Relaxed surfaces of CsSbS6 (Pmn21)

Miller indices refer to the conventional cell with roughly a = 7.7 Å, b = 8.3 Å, c = 7.5 Å. A slab's termination, or an adsorbate's site, needn't be the most stable one. Unless it was free, the lattice is the bulk crystal's, which may come from another functional.

A (131) slab (16 Cs, 96 S and 16 Sb atoms), relaxed in r2SCAN+rVV10 with the first 50 atoms held:
128
Lattice="10.7091 0 0 5.2074 18.1336 0 0 0 40.7885" pbc="T T F"
S 4.919 2.921 16.629
Sb 5.02 6.592 16.751
S 1.874 0.505 16.948
Cs 7.775 9.835 16.948
S 6.912 2.857 17.149
S 4.782 15.613 17.161
Cs 13.13 10.112 17.475
S 10.235 3.74 17.573
S 7.229 0.894 17.691
Sb 4.97 13.17 17.769
S 10.626 7.585 18.099
S 12.169 15.459 18.128
S 7.418 13.3 18.373
S 10.176 15.923 18.371
S 5.271 7.884 18.669
S 2.161 1.427 18.785
S 4.821 16.312 19.114
Sb 10.423 1.849 19.235
Cs 2.47 5.092 19.432
S 12.485 13.896 19.433
S 10.186 10.87 19.646
S 6.814 16.247 19.633
Cs 7.824 5.369 19.96
S 10.137 17.13 20.058
S 7.131 14.285 20.175
Sb 10.374 8.427 20.253
S 5.32 2.842 20.584
S 6.863 10.716 20.613
S 12.821 8.557 20.857
S 4.87 11.18 20.856
S 10.675 3.141 21.154
S 12.772 14.817 21.269
S 10.225 11.569 21.598
Sb 10.325 15.24 21.72
Cs 7.873 0.349 21.917
S 7.18 9.153 21.918
S 4.881 6.127 22.13
S 12.218 11.504 22.118
Cs 2.519 0.626 22.444
S 4.831 12.387 22.542
Sb 5.069 3.684 22.738
S 12.534 9.542 22.66
S 12.267 5.973 23.098
S 5.222 16.233 23.068
S 7.516 3.814 23.342
S 10.274 6.437 23.34
S 10.577 16.532 23.638
S 7.467 10.074 23.754
S 4.919 6.826 24.083
Sb 5.02 10.497 24.204
S 5.512 17.062 8.219
S 7.537 16.854 8.459
S 7.817 15.115 9.519
S 15.534 17.922 9.982
S 11.24 12.785 10.441
S 13.235 12.482 10.818
Sb 4.842 15.837 11.395
S 10.364 3.44 11.51
S 7.33 15.646 11.459
S 13.379 10.655 11.755
Cs 2.213 1.117 12.13
S 10.446 13.551 12.197
S 10.14 7.172 12.368
Cs 7.912 1.314 12.622
S 6.586 7.145 13.032
S 10.445 17.065 13.164
Sb 10.209 4.818 13.357
S 4.649 7.733 13.407
Sb 10.257 11.332 13.434
S 15.535 16.887 13.483
S 12.731 11.041 13.683
S 1.976 4.864 13.894
S 6.846 5.479 14.205
S 10.224 8.03 14.238
Cs 12.981 14.503 14.523
S 4.871 2.199 14.687
S 12.214 7.954 14.797
Cs 7.708 14.78 14.915
S 4.79 8.609 15.277
Sb 10.268 17.9 15.31
S 12.439 6.05 15.57
S 10.166 12.204 15.614
S 5.188 12.33 15.629
S 1.553 2.077 15.654
S 10.265 2.505 15.908
S 12.735 18.017 15.911
S 7.438 6.165 16.08
Cs 7.784 13.713 24.295
S 1.877 4.402 24.388
S 6.903 6.754 24.634
S 10.29 1.241 24.721
Cs 13.007 13.972 24.925
S 10.222 7.634 25.033
S 7.224 4.78 25.148
Sb 5.02 16.932 25.275
S 7.019 1.264 25.713
S 7.476 17.129 25.826
S 4.986 1.565 25.878
S 10.306 11.651 25.962
S 5.263 11.833 26.09
S 2.208 5.34 26.209
S 10.369 1.992 26.647
Sb 10.465 5.733 26.656
Cs 13.08 9.061 26.733
S 1.664 1.934 27.137
S 12.655 18.018 27.18
Cs 7.776 9.347 27.333
S 4.835 2.782 27.548
S 10.448 15.026 27.55
S 7.252 18.098 27.64
Sb 10.349 12.575 28.107
S 12.833 12.303 28.185
S 4.888 7.127 28.466
S 10.637 7.018 28.589
S 7.697 0.94 28.941
Cs 7.536 4.655 28.945
S 13.151 15.279 29.441
S 11.121 15.585 29.432
Sb 5.226 1.191 29.48
S 5.147 10.53 29.59
Cs 2.575 4.703 29.682
S 13.403 13.292 29.909
Sb 5.013 8.213 30.532
S 7.494 7.891 30.698
S 5.325 2.968 30.961
S 5.888 11.542 31.242
S 7.885 11.071 31.307
S 7.999 9.225 32.2

A (231) slab (10 Cs, 60 S and 10 Sb atoms), relaxed in r2SCAN+rVV10 with the first 37 atoms held:
80
Lattice="13.6195 0 0 -4.0947 16.3821 0 0 0 30.7687" pbc="T T F"
S 4.326 11.28 12.766
S 9.509 0.405 12.994
S 1.121 2.092 13.236
Cs -1.057 10.444 13.279
Sb 1.985 7.871 13.534
Sb 8.951 7.91 13.729
S 10.21 13.13 13.822
S 7.676 0.287 13.929
Cs 12.156 5.108 13.901
S 8.436 5.443 13.865
S 6.336 13.577 13.918
S 5.321 8.145 14.243
S 3.025 11.296 14.364
S 2.205 5.587 14.587
S 0.105 13.722 14.64
S 4.764 2.771 14.678
S 4.249 0.792 14.929
S 5.337 6.298 15.157
S 10.569 7.985 15.399
Cs 8.39 16.338 15.441
Sb -2.187 13.765 15.697
Sb 4.779 13.804 15.892
S 10.133 2.642 15.984
S 4.264 11.337 16.027
S 6.259 3.089 16.08
S 3.505 6.181 16.091
Cs 7.984 11.002 16.063
S 1.149 14.039 16.405
S 2.948 0.808 16.526
S -1.967 11.481 16.75
S 0.028 3.234 16.803
S 0.592 8.665 16.84
S 0.078 6.686 17.091
S 1.166 12.192 17.32
Cs 8.313 5.849 17.604
S 6.397 13.879 17.562
Sb 4.702 3.315 18.054
S 13.135 1.214 8.199
S 8.578 15.64 8.589
S 1.096 1.686 9.472
S 4.625 1.648 9.835
S 7.312 15.676 10.206
S 8.466 1.925 10.266
S 9.19 7.396 10.291
S 8.619 5.438 10.557
Cs 3.06 4.525 11.21
Sb 6.217 2.076 11.443
Sb -0.412 2.094 11.465
Cs -1.36 15.734 11.722
S 0.645 7.193 11.78
S 10.566 7.719 11.809
S 8.582 16.06 11.802
S 9.491 2.23 12.029
S 7.291 5.472 12.121
S 2.266 16.125 12.433
S 4.294 7.846 12.469
S 4.875 13.243 12.485
Sb 11.355 3.254 17.866
Cs 7.902 0.635 17.951
S 4.167 0.845 18.205
S 2.067 8.995 18.248
S -0.664 12.022 18.26
S 6.217 8.797 18.374
S 1.04 3.442 18.609
S -1.074 6.69 18.803
S 11.52 0.947 18.868
S 9.726 9.018 19.345
S 1.037 1.582 19.487
Cs 4.246 11.563 19.531
S 6.423 3.464 19.598
Cs 3.892 6.433 20.041
Sb 7.434 9.184 20.33
S 12.829 1.41 20.41
S 0.232 6.665 20.407
Sb 0.746 9.164 20.402
S 7.359 6.796 21.065
S 10.722 8.89 21.164
S 2.698 9.224 21.644
S 10.54 6.937 21.769
S 8.688 6.823 22.653

A (231) slab (16 Cs, 96 S and 16 Sb atoms), relaxed in r2SCAN+rVV10 with the first 42 atoms held:
128
Lattice="13.6195 0 0 -4.0947 16.3821 0 0 0 37.2564" pbc="T T F"
S 10.133 2.642 15.984
S 4.264 11.337 16.027
S 6.259 3.089 16.08
S 3.505 6.181 16.091
Cs 7.984 11.002 16.063
S 1.149 14.039 16.405
S 2.948 0.808 16.526
S -1.967 11.481 16.75
S 0.028 3.234 16.803
S 0.592 8.665 16.84
S 0.078 6.686 17.091
S 1.166 12.192 17.32
Cs 8.313 5.849 17.604
S 6.397 13.879 17.562
Sb 11.356 3.276 17.859
Sb 4.702 3.315 18.054
S 5.962 8.536 18.147
Cs 7.907 0.513 18.226
S 4.187 0.848 18.19
S 2.087 8.983 18.243
S -0.667 12.075 18.254
S 1.072 3.55 18.568
S -1.224 6.701 18.689
S 11.576 0.993 18.912
S 9.476 9.128 18.965
S -3.579 14.559 19.003
S 9.525 12.58 19.254
S 1.089 1.704 19.482
S 6.32 3.391 19.724
Cs 4.142 11.743 19.766
Sb 7.184 9.17 20.022
Sb 0.531 9.209 20.217
S 1.79 14.43 20.31
S 12.875 1.587 20.416
Cs 3.735 6.407 20.388
S 0.015 6.742 20.352
S -2.085 14.877 20.405
S 10.519 9.444 20.73
S 8.224 12.595 20.851
S 7.404 6.887 21.075
S 5.304 15.021 21.128
S 9.963 4.071 21.165
S 0.469 0.367 7.869
S 9.879 14.86 8.659
S 1.437 1.523 9.297
S 9.684 7.466 9.773
S 9.061 5.516 9.939
S 8.2 14.831 9.851
S 4.912 1.964 10.379
S 8.725 2.027 10.439
Sb 12.989 1.888 10.75
S 7.391 5.62 11.14
Cs 2.865 4.621 11.151
S 8.772 15.895 11.53
S 10.666 7.84 11.558
Cs -1.237 15.875 11.792
Sb 6.628 2.382 11.859
S 0.606 7.349 11.868
S 9.956 2.2 12.075
S 4.347 7.815 12.444
S 5.177 13.272 12.45
S 0.472 2.432 12.75
S 4.56 11.326 12.717
S 6.687 0.031 12.821
S 9.916 0.354 13.013
S 8.117 5.672 13.084
Sb 8.684 8.114 13.095
Cs -1.103 10.233 13.477
Sb 2.059 7.95 13.555
Cs 11.867 5.12 13.728
S 10.302 13.008 13.726
S 6.482 13.574 14.032
S 8.203 0.43 14.165
S 5.357 8.086 14.23
S 3.183 11.381 14.242
S 2.159 5.661 14.608
S 0.117 13.714 14.636
S 4.742 2.79 14.696
S 4.261 0.803 14.937
S 5.334 6.237 15.139
S 9.951 8.085 15.067
Cs 12.587 0.043 15.316
Sb -2.206 13.73 15.617
Sb 4.796 13.803 15.872
S 9.581 2.059 21.417
S 10.548 7.606 21.666
Cs 4.143 1.438 21.942
S 2.167 9.34 21.865
Sb 3.002 15.04 22.192
Cs -0.411 12.299 22.442
Sb -3.624 15.068 22.377
S 9.486 12.596 22.495
S 11.407 4.496 22.583
S 8.705 7.456 22.582
S 6.339 15.289 22.901
S 8.397 1.957 23.1
S 2.226 4.446 23.102
S 3.218 12.741 23.208
S 5.594 9.855 23.277
S 5.269 7.846 23.585
S 6.35 13.427 23.796
S -2 15.151 24.039
Cs 0.097 7.269 24.111
S 5.694 4.407 24.211
Cs -0.241 2.1 24.312
Sb 9.973 4.477 24.648
S 7.107 10.279 24.632
S 9.698 1.969 24.711
S 4.516 13.26 24.731
S -2.125 10.214 24.863
Sb 3.367 4.481 25.15
S 4.099 7.805 25.281
S 3.216 1.965 25.389
S 1.404 10.344 25.921
S 6.625 3.894 25.988
S 11.792 4.788 26.039
Cs 9.392 12.869 25.991
S 6.394 1.853 26.165
Cs 9.098 7.776 26.346
Sb 5.841 10.365 26.821
Sb -0.921 10.562 26.834
S 5.413 7.834 26.876
S 4.517 1.611 26.959
S -1.12 8.151 27.462
S 2.305 10.038 27.767
S 7.81 10.491 28.024
S 2.036 8.056 28.225
S 0.164 7.961 29.07

A (230) slab (10 Cs, 60 S and 10 Sb atoms), relaxed in r2SCAN+rVV10 with the first 52 atoms held:
80
Lattice="7.5378 0 0 0 28.3555 0 0 0 32.5289" pbc="T T F"
S 0.119 12.436 12.619
Cs 0.33 26.599 12.639
S 2.816 5.627 12.705
Cs 4.098 12.068 13.118
S 3.888 26.232 13.137
S 1.626 7.191 13.323
S 6.585 19.307 13.379
Sb 4.245 16.479 13.544
S 6.409 9.225 13.848
S 6.409 23.328 13.792
S 2.64 4.223 14.222
S 2.64 18.326 14.166
Sb 0.476 11.071 14.47
S 2.816 8.244 14.635
S 5.395 20.36 14.691
S 0.119 1.319 14.877
Cs 0.33 15.483 14.896
S 2.816 22.866 14.962
S 6.585 21.924 15.309
Cs 4.098 0.952 15.375
S 3.888 15.115 15.395
S 6.585 8.191 15.637
S 1.626 24.43 15.581
Sb 4.245 5.363 15.802
S 6.409 12.211 16.049
S 6.409 26.464 16.105
S 2.64 7.209 16.424
S 2.64 21.462 16.479
Sb 0.476 28.31 16.727
S 5.395 9.244 16.948
S 2.816 25.483 16.892
S 0.119 18.558 17.134
Cs 0.33 4.366 17.154
S 2.816 11.749 17.22
S 6.585 10.807 17.567
Cs 4.098 18.191 17.633
S 3.888 3.999 17.652
S 1.626 13.313 17.838
S 6.585 25.43 17.894
Sb 4.245 22.602 18.059
S 6.409 1.095 18.307
S 6.409 15.348 18.362
S 2.64 10.346 18.737
S 2.64 24.448 18.681
Sb 0.476 17.194 18.984
S 2.816 14.366 19.149
S 5.395 26.483 19.206
S 0.119 7.442 19.392
Cs 0.33 21.605 19.411
S 6.585 28.046 19.824
Cs 4.098 7.074 19.89
S 3.888 21.238 19.909
S 2.502 27.937 8.272
S 1.304 1.046 9.057
S 2.595 26.467 9.739
S 2.507 2.159 10.294
S 2.73 16.643 10.425
S 7.496 23.713 10.441
S 1.58 18.229 11.041
Cs 4.038 23.219 11.077
Sb 4.24 27.588 11.27
S 6.384 20.313 11.576
S 2.654 1.017 12.017
S 2.636 15.3 12.003
Sb 0.416 22.222 12.146
S 2.767 19.301 12.336
S 6.536 14.372 20.193
Sb 4.185 11.452 20.382
S 6.423 4.301 20.512
S 6.405 18.373 20.526
S 2.615 13.36 20.953
Sb 0.471 6.086 21.259
Cs 0.27 10.454 21.452
S 5.349 15.444 21.487
S 3.727 9.96 22.088
S 6.499 17.031 22.104
S 6.276 3.158 22.235
S 6.364 7.206 22.79
S 5.073 4.272 23.472
S 6.271 5.737 24.257

A (121) slab (8 Cs, 48 S and 8 Sb atoms), relaxed in r2SCAN+rVV10 with the first 31 atoms held:
64
Lattice="10.7091 0 0 -0.0981 13.6192 0 0 0 31.8397" pbc="T T F"
S 5.32 0.724 12.906
S 7.18 7.172 13.066
S 4.831 10.466 13.09
S 10.675 1.121 13.412
S 1.825 7.69 13.725
S 4.881 4.235 13.827
S 7.467 8.413 14.704
Cs 7.775 12.135 14.671
S 1.558 4.261 14.806
Sb 5.069 1.945 14.87
S 10.274 4.761 14.96
Sb 5.02 8.911 15.069
Cs 2.421 12.503 15.139
S 7.516 2.182 15.44
S 4.919 5.279 15.619
S 6.912 5.31 16.142
S 10.626 10.133 16.214
S 1.874 2.962 16.374
S 10.235 6.256 16.398
S 5.271 10.53 16.72
S 7.229 3.48 17.033
S 10.284 0.025 17.135
S 2.161 4.202 18.012
Cs 2.47 7.925 17.98
S 6.961 0.051 18.115
Sb 10.374 11.354 18.178
S 4.968 0.551 18.269
Sb 10.423 4.7 18.377
Cs 7.824 8.293 18.448
S 2.112 11.591 18.749
S 10.323 1.069 18.928
S 1.718 12.704 8.276
S 10.428 13.145 8.297
S 10.319 1.101 9.647
S 10.479 4.607 9.942
S 2.026 11.438 9.862
S 10.259 8.448 10.42
Cs 2.403 2.728 11.338
S 6.827 8.439 11.482
S 1.971 12.698 11.51
Sb 10.355 6.202 11.599
S 4.85 8.985 11.632
Sb 10.242 13.204 11.67
Cs 7.976 3.084 11.938
S 2.111 6.369 12.163
S 10.268 9.478 12.206
S 1.531 9.521 12.822
S 1.607 1.099 19.475
S 4.905 2.005 19.731
S 5.091 6.169 19.809
S 7.206 12.514 19.789
S -0.028 6.304 20.051
S 1.871 12.882 20.347
S 5.091 9.673 20.81
Cs 7.694 3.841 20.868
S 7.647 0.197 21.361
Cs 2.623 4.162 21.499
Sb 5.122 7.381 21.805
Sb 5.195 0.682 21.87
S 7.616 7.288 22.013
S 5.62 10.665 22.556
S 7.658 10.475 22.716
S 5.379 2.642 23.09
S 7.956 8.625 23.558

A (132) slab (12 Cs, 72 S and 12 Sb atoms), relaxed in r2SCAN+rVV10 with the first 52 atoms held:
96
Lattice="13.6195 0 0 4.326 16.4188 0 0 0 32.6009" pbc="T T F"
S 8.526 9.464 13.034
S 9.013 3.949 13.057
Cs 2.785 6.402 13.267
S 12.685 6.724 13.366
S 12.002 12.452 13.545
S 5.448 14.384 13.622
S 7.197 1.415 13.979
Sb 6.234 9.086 14.022
S 6.454 6.572 14.087
S 14.382 3.314 14.206
Sb 13.2 9.044 14.216
S 10.508 3.687 14.471
S 8.575 12.521 14.663
S 9.569 9.057 14.781
Cs 3.192 11.55 14.804
S 9.586 7 14.891
S 4.277 3.534 15.192
S 9.09 14.438 15.215
Cs 12.156 0.473 15.424
S 8.436 0.795 15.524
S 7.754 6.523 15.703
S 14.818 8.454 15.78
S 7.274 11.904 16.137
S 2.205 0.642 16.244
Sb 1.985 3.156 16.179
Sb 8.951 3.115 16.374
S 14.459 13.803 16.364
S 10.585 14.176 16.629
S 4.326 6.591 16.821
S 5.321 3.128 16.938
S 5.337 1.07 17.049
Cs 12.562 5.621 16.961
S 4.354 14.023 17.35
S 4.841 8.509 17.372
Cs 12.233 10.962 17.582
S 8.513 11.284 17.681
S 3.505 0.593 17.861
S 10.569 2.524 17.938
S 3.025 5.975 18.295
Sb 15.682 13.645 18.337
S 15.902 11.132 18.402
S 10.21 7.874 18.522
Sb 9.028 13.604 18.532
S 6.336 8.247 18.787
S 13.697 0.662 18.979
S 5.398 13.617 19.096
Cs 12.639 16.11 19.119
S 5.415 11.56 19.207
S 14.212 2.579 19.53
S 13.725 8.094 19.508
S 4.264 5.355 19.839
S 3.582 11.083 20.018
S 16.97 13.676 8.217
S 17.469 15.613 8.656
S 15.703 13.072 9.716
S 5.425 15.481 10.014
S 8.916 15.199 10.246
S 12.753 7.938 10.334
S 12.764 15.341 10.763
S 13.303 9.841 10.868
Cs 7.003 12.294 11.082
S 16.972 12.73 11.322
S 11.457 7.292 11.788
Sb 10.513 15.013 11.893
S 10.675 12.496 11.964
Sb 17.526 15.068 11.99
S 4.868 9.323 12.189
S 14.766 9.574 12.322
S 8.47 2.051 12.497
S 13.801 14.965 12.504
Cs 3.088 0.845 12.696
S 13.834 12.907 12.713
Cs 7.988 5.007 19.51
S 10.6 12.963 20.138
Sb 11.44 7.738 20.49
S 11.624 5.242 20.577
S 16.889 16.406 20.566
Sb 4.877 7.65 20.754
S 6.249 2.122 20.97
S 2.063 2.344 20.958
Cs 8.375 10.075 20.96
S 14.775 7.673 21.241
S 14.773 5.612 21.369
Cs 8.232 15.796 21.507
S 9.772 1.887 21.948
S 4.589 15.756 22.022
S 6.637 6.964 22.121
S 12.938 5.106 22.169
S 11.661 15.644 22.654
Sb 7.472 1.714 22.915
Sb 0.761 1.637 23.008
Cs 4.28 4.23 23.137
S 14.842 15.409 23.339
S 10.731 1.018 23.571
S 12.982 14.982 24.103
S 2.731 1.217 24.152

A (132) slab (18 Cs, 108 S and 18 Sb atoms), relaxed in r2SCAN+rVV10 with the first 54 atoms held:
144
Lattice="13.6195 0 0 4.326 16.4188 0 0 0 39.074" pbc="T T F"
S 7.274 11.904 16.137
S 2.205 0.642 16.244
Sb 1.985 3.156 16.179
Sb 8.951 3.115 16.374
S 14.459 13.803 16.364
S 10.585 14.176 16.629
S 4.326 6.591 16.821
S 5.321 3.128 16.938
S 5.337 1.07 17.049
Cs 12.562 5.621 16.961
S 4.354 14.023 17.35
S 4.841 8.509 17.372
Cs 12.233 10.962 17.582
S 8.513 11.284 17.681
S 3.505 0.593 17.861
S 10.569 2.524 17.938
S 3.025 5.975 18.295
Sb 15.682 13.645 18.337
S 15.902 11.132 18.402
S 10.21 7.874 18.522
Sb 9.028 13.604 18.532
S 6.336 8.247 18.787
S 13.697 0.662 18.979
S 5.398 13.617 19.096
Cs 12.639 16.11 19.119
S 5.415 11.56 19.207
S 14.212 2.579 19.53
S 13.725 8.094 19.508
Cs 7.984 5.033 19.74
S 4.264 5.355 19.839
S 3.582 11.083 20.018
S 10.646 13.014 20.095
S 12.396 0.045 20.452
Sb 11.433 7.716 20.495
S 11.653 5.202 20.56
S 5.962 1.944 20.68
Sb 4.779 7.675 20.689
S 2.087 2.317 20.944
S 13.774 11.151 21.136
S 14.768 7.687 21.254
Cs 8.39 10.18 21.277
S 14.785 5.63 21.364
S 9.476 2.164 21.665
S 14.289 13.068 21.688
Cs 8.061 15.522 21.898
S 4.341 15.844 21.997
S 12.952 5.153 22.176
S 6.397 7.084 22.253
S 12.473 10.534 22.61
Sb 7.184 1.786 22.652
S 11.73 15.691 22.718
Sb 0.531 1.745 22.847
S 6.039 12.433 22.837
S 15.784 12.806 23.102
S 4.42 12.908 8.029
S 4.682 14.937 8.154
S 16.424 12.46 9.223
S 5.793 15.259 9.881
S 14.146 8.604 10.075
S 14.141 6.554 10.225
S 9.363 15.198 10.956
S 3.576 12.582 11.14
S 13.196 15.307 11.191
S 12.479 6.036 11.323
Cs 7.205 12.295 11.293
Sb 17.435 15.044 11.466
S 15.029 9.306 11.815
S 8.922 2.315 12.369
S 11.04 12.493 12.431
Sb 11.037 15.019 12.531
Cs 3.03 0.89 12.707
S 5.134 9.341 12.665
S 14.261 12.624 12.769
S 14.327 14.693 12.794
S 9.582 4.159 13.002
S 8.799 9.399 13.136
S 13.011 6.467 13.281
Sb 12.992 8.997 13.315
Cs 2.913 6.573 13.373
S 5.019 14.684 13.45
S 7.437 1.822 13.701
S 12.533 12.184 13.82
S 14.421 3.291 14.208
S 6.816 6.416 14.42
Sb 6.63 8.963 14.378
S 10.701 3.69 14.677
S 8.598 12.513 14.68
S 9.969 9.058 14.804
Cs 3.288 11.507 14.798
S 9.998 7.002 14.962
S 4.275 3.543 15.201
S 9.06 14.438 15.245
Cs 12.08 0.406 15.257
S 8.383 0.876 15.297
S 14.176 8.893 15.355
S 8.228 6.535 15.926
S 9.504 5.236 23.32
S 10.506 1.777 23.423
Cs 4.13 4.298 23.406
S 14.864 16.138 23.561
S 10.015 7.152 23.865
Cs 3.789 9.59 23.881
S 9.463 12.64 23.934
S 13.729 9.874 24.122
S 13.015 15.645 24.338
S 2.153 1.192 24.437
S 8.272 4.608 24.847
S 7.43 9.724 24.87
Sb 7.157 12.23 24.86
Sb 14.25 12.177 24.982
S 1.831 6.618 25.191
S 11.566 6.879 25.214
Cs 4.256 14.852 25.53
S 10.546 12.205 25.639
S 9.657 15.669 25.576
S 10.558 10.144 25.723
Cs 13.309 3.685 26.001
S 5.639 1.226 26.079
S 5.292 6.831 26.113
S 9.595 3.989 26.315
S 8.709 9.625 26.489
S 15.869 11.569 26.546
S 3.291 3.932 27.154
Sb 10.176 6.285 27.233
Sb 3.062 6.425 27.152
S 8.578 14.908 27.154
S 11.561 0.852 27.453
S 7.185 1.118 27.457
Cs 13.579 8.771 27.458
S 6.439 6.408 27.782
S 6.459 4.343 27.878
Cs 13.485 14.586 27.864
S 1.461 0.492 28.463
S 11.96 5.639 28.586
S 9.944 14.389 28.62
S 4.647 3.804 28.712
S 16.884 14.305 29.045
Sb 12.762 0.36 29.394
Sb 6.018 0.307 29.55
Cs 9.578 2.932 29.631
S 6.423 13.954 29.783
S 6.683 15.969 30.082
S 4.537 13.549 30.491
S 12.373 16.365 30.605

A (021) slab (8 Cs, 48 S and 8 Sb atoms), relaxed in r2SCAN+rVV10 with the first 39 atoms held:
64
Lattice="7.6071 0 0 0 17.2649 0 0 0 34.5999" pbc="T T F"
S 2.178 10.07 12.82
S 5.429 10.07 12.82
S 1.855 6.341 13.509
S 5.752 6.341 13.509
Sb 0 4.649 13.772
S 3.804 0.863 13.989
Cs 0 0.668 14.071
S 1.949 11.225 14.528
S 5.659 11.225 14.528
S 0 8.437 15.184
S 0 14.524 15.264
S 1.626 7.188 15.389
S 5.981 7.188 15.389
Cs 3.804 14.351 15.388
S 3.804 4.318 15.538
Sb 3.804 10.114 15.829
S 2.178 3.488 16.494
S 5.429 3.488 16.494
S 1.855 17.024 17.183
S 5.752 17.024 17.183
Sb 0 15.332 17.445
Cs 0 11.351 17.744
S 3.804 11.546 17.662
S 1.949 4.643 18.201
S 5.659 4.643 18.201
S 0 1.855 18.858
S 0 7.942 18.938
S 1.626 0.606 19.062
S 5.981 0.606 19.062
Cs 3.804 7.769 19.061
S 3.804 15.001 19.211
Sb 3.804 3.532 19.503
S 2.178 14.171 20.167
S 5.429 14.171 20.167
S 1.855 10.442 20.857
S 5.752 10.442 20.857
Sb 0 8.75 21.119
S 3.804 4.964 21.336
Cs 0 4.769 21.418
S 3.804 0.305 8.197
S 2.164 16.734 9.102
S 5.443 16.734 9.102
S 1.957 0.512 10.887
S 5.65 0.512 10.887
S 0 3.641 11.702
Cs 3.804 3.651 11.713
S 3.804 10.866 11.861
Sb 3.804 16.67 12.165
S 1.964 15.356 21.86
S 5.643 15.356 21.86
S 0 12.549 22.538
Cs 3.804 1.328 22.64
S 1.645 11.314 22.72
S 5.962 11.314 22.72
S 0 1.439 23.139
Sb 3.804 14.323 23.259
S 1.852 4.134 24.496
S 5.755 4.134 24.496
Cs 0 15.633 24.811
S 3.804 15.938 24.938
Sb 0 2.592 25.17
S 0 6.716 25.27
S 1.639 5.648 25.897
S 5.968 5.648 25.897

A (021) slab (12 Cs, 72 S and 12 Sb atoms), relaxed in r2SCAN+rVV10 with the first 39 atoms held:
96
Lattice="7.6071 0 0 0 17.2649 0 0 0 41.9475" pbc="T T F"
S 2.178 3.488 16.494
S 5.429 3.488 16.494
S 1.855 17.024 17.183
S 5.752 17.024 17.183
Sb 0 15.332 17.445
Cs 0 11.351 17.744
S 3.804 11.546 17.662
S 1.949 4.643 18.201
S 5.659 4.643 18.201
S 0 1.855 18.858
S 0 7.942 18.938
S 1.626 0.606 19.062
S 5.981 0.606 19.062
Cs 3.804 7.769 19.061
S 3.804 15.001 19.211
Sb 3.804 3.532 19.503
S 2.178 14.171 20.167
S 5.429 14.171 20.167
S 1.855 10.442 20.857
S 5.752 10.442 20.857
Sb 0 8.75 21.119
S 3.804 4.964 21.336
Cs 0 4.769 21.418
S 1.949 15.326 21.875
S 5.659 15.326 21.875
S 0 12.538 22.532
S 0 1.36 22.612
Cs 3.804 1.188 22.735
S 1.626 11.289 22.736
S 5.981 11.289 22.736
S 3.804 8.419 22.885
Sb 3.804 14.215 23.177
S 2.178 7.589 23.841
S 5.429 7.589 23.841
S 1.855 3.86 24.53
S 5.752 3.86 24.53
Sb 0 2.168 24.793
S 3.804 15.647 25.01
Cs 0 15.452 25.092
S 3.804 0.76 8.089
S 2.163 17.036 8.824
S 5.444 17.036 8.824
S 1.961 0.462 10.771
S 5.647 0.462 10.771
Cs 3.804 3.492 11.83
S 3.804 11.144 11.829
S 0 3.543 11.937
Sb 3.804 16.426 11.854
S 2.162 10.308 12.734
S 5.445 10.308 12.734
S 1.865 6.386 13.511
S 5.742 6.386 13.511
S 3.804 0.39 13.84
Sb 0 4.723 13.923
Cs 0 0.59 13.986
S 1.95 11.365 14.513
S 5.657 11.365 14.513
S 0 8.526 15.143
S 0 14.483 15.299
S 1.635 7.281 15.36
S 5.972 7.281 15.36
Cs 3.804 14.365 15.408
S 3.804 4.321 15.536
Sb 3.804 10.193 15.748
S 1.937 8.787 25.52
S 5.67 8.787 25.52
S 0 5.953 26.224
Cs 3.804 11.932 26.31
S 1.635 4.709 26.409
S 5.973 4.709 26.409
S 0 12.042 26.52
S 3.804 1.868 26.669
Sb 3.804 7.732 26.828
S 2.179 1.091 27.666
S 5.428 1.091 27.666
S 1.837 14.56 28.364
S 5.77 14.56 28.364
Cs 0 8.855 28.627
S 3.804 9.204 28.63
Sb 0 12.875 28.684
S 1.971 2.326 29.32
S 5.636 2.326 29.32
Cs 3.804 5.555 30.016
S 0 16.734 29.987
S 1.647 15.504 30.193
S 5.96 15.504 30.193
S 0 5.611 30.497
Sb 3.804 1.314 30.741
S 1.845 8.353 31.771
S 5.762 8.353 31.771
Cs 0 2.597 32.265
S 3.804 2.957 32.39
Sb 0 6.827 32.49
S 0 10.948 32.511
S 1.641 9.889 33.148
S 5.966 9.889 33.148

A (122) slab (10 Cs, 60 S and 10 Sb atoms), relaxed in r2SCAN+rVV10 with the first 46 atoms held:
80
Lattice="11.2971 0 0 -5.0294 16.2171 0 0 0 33.0539" pbc="T T F"
Cs 0.797 7.472 12.897
S 3.907 9.587 13
Sb 2.393 11.604 13.106
S -1.116 15.669 13.137
S 6.435 11.64 13.204
S 5.32 13.372 13.204
S 2.655 15.787 13.457
S 8.858 5.802 13.73
S 7.21 1.502 13.996
S 0.92 3.844 14.051
S 3.907 5.931 14.349
S 5.32 10.322 14.329
Sb 8.23 8.094 14.582
Cs -1.275 12.15 14.586
S 8.858 2.146 15.079
S 2.181 14.669 15.121
Cs 0.797 0.335 15.531
S 3.907 2.45 15.633
Sb 2.393 4.467 15.74
S 6.435 4.503 15.838
S 5.32 6.236 15.837
S -1.116 8.533 15.771
S 2.655 8.651 16.091
S 3.828 14.883 16.363
S 2.181 10.582 16.63
S 7.187 12.924 16.685
S 5.32 3.186 16.963
S -1.122 15.011 16.983
Sb 8.23 0.957 17.215
Cs -1.275 5.013 17.22
S 3.828 11.227 17.713
S 2.181 7.532 17.755
Cs 7.064 9.416 18.164
S -1.122 11.531 18.267
S 10.181 1.396 18.404
Sb -2.636 13.547 18.374
S 1.405 13.583 18.471
S 0.29 15.316 18.471
S 2.655 1.514 18.725
S 3.828 7.746 18.997
S 2.181 3.446 19.263
S 7.187 5.788 19.319
S -1.122 7.875 19.616
S 0.29 12.266 19.597
Sb 3.201 10.038 19.849
Cs 4.993 14.094 19.854
S -2.979 14.163 7.918
S -3.262 16.158 8.3
S -3.935 13.14 9.422
S 3.135 0.406 9.795
Cs 0.79 14.252 10.468
S 7.639 6.657 10.801
S -2.6 13.178 11.007
S 7.212 8.599 11.315
S 0.762 10.953 11.599
S 3.951 13.057 11.673
Sb -3.009 15.519 11.794
Cs 4.256 3.019 12.298
S -2.438 9.236 12.404
S 7.233 5.53 12.474
S 2.214 0.438 20.435
S 3.763 4.006 20.469
Cs 7.054 2.259 20.708
S -1.204 4.416 20.903
S 5.242 10.337 20.92
Sb 8.639 6.445 21.01
S 1.393 6.376 21.088
S 0.307 8.133 21.093
S 3.898 0.517 21.626
S 2.166 15.102 21.597
S 0.285 5.034 22.197
S 10.199 0.6 22.336
Cs 4.903 6.887 22.287
Sb 3.343 2.79 22.655
S 4.648 13.274 23.333
S 5.394 3.567 23.404
S -3.77 14.871 23.512
Sb 3.399 15.452 23.528
S 0.441 0.526 23.723
S 6.279 13.614 24.557
